Relaxed crystal structures

KHTe (Pbca), relaxed in HSE06+D3:
{"group": "Pbca", "cell": {"a": 7.021, "b": 7.04, "c": 13.752}, "sites": [["K", "8c", 0.5101, 0.1606, 0.1251], ["Te", "8c", 0.0094, 0.1607, 0.1141], ["H", "8c", 0.1295, 0.2935, 0.1938]]}

AlTeBr (Pbca), relaxed in HSE06+D3:
{"group": "Pbca", "cell": {"a": 6.966, "b": 6.691, "c": 16.061}, "sites": [["Al", "8c", 0.0792, 0.3657, 0.3161], ["Te", "8c", 0.0597, 0.7583, 0.3286], ["Br", "8c", 0.9284, 0.2469, 0.431]]}

AlHTe (Pbca), relaxed in HSE06+D3:
{"group": "Pbca", "cell": {"a": 6.424, "b": 6.403, "c": 12.525}, "sites": [["Al", "8c", 0.0723, 0.4681, 0.3377], ["Te", "8c", 0.0304, 0.8758, 0.3606], ["H", "8c", 0.9387, 0.3533, 0.4256]]}

NaLiTe (P4/nmm), relaxed in HSE06+D3:
{"group": "P4/nmm", "origin": 2, "cell": {"a": 4.722, "c": 6.704}, "sites": [["Na", "2a", 0.75, 0.25, 0], ["Li", "2b", 0.75, 0.25, 0.5], ["Te", "2c", 0.25, 0.25, 0.2825]]}

KLiTe (P63/mmc), relaxed in HSE06+D3:
{"group": "P6_3/mmc", "cell": {"a": 4.66, "c": 9.023}, "sites": [["K", "2a", 0, 0, 0], ["Li", "2c", "1/3", "2/3", 0.25], ["Te", "2d", "1/3", "2/3", 0.75]]}

TeO2 (Pbca), relaxed in HSE06+D3:
{"group": "Pbca", "cell": {"a": 5.779, "b": 5.054, "c": 11.771}, "sites": [["Te", "8c", 0.0291, 0.2355, 0.363], ["O", "8c", 0.2135, 0.5367, 0.42], ["O", "8c", 0.0996, 0.349, 0.2158]]}

AlTeF (Pbca), relaxed in r2SCAN+rVV10:
{"group": "Pbca", "cell": {"a": 6.701, "b": 6.605, "c": 12.945}, "sites": [["Al", "8c", 0.0756, 0.482, 0.3297], ["Te", "8c", 0.0475, 0.8783, 0.3575], ["F", "8c", 0.9328, 0.3682, 0.4178]]}

GaTeCl (Pbca), relaxed in HSE06+D3:
{"group": "Pbca", "cell": {"a": 6.948, "b": 6.672, "c": 14.634}, "sites": [["Ga", "8c", 0.0846, 0.4572, 0.3119], ["Te", "8c", 0.0607, 0.8446, 0.3452], ["Cl", "8c", 0.9112, 0.319, 0.42]]}
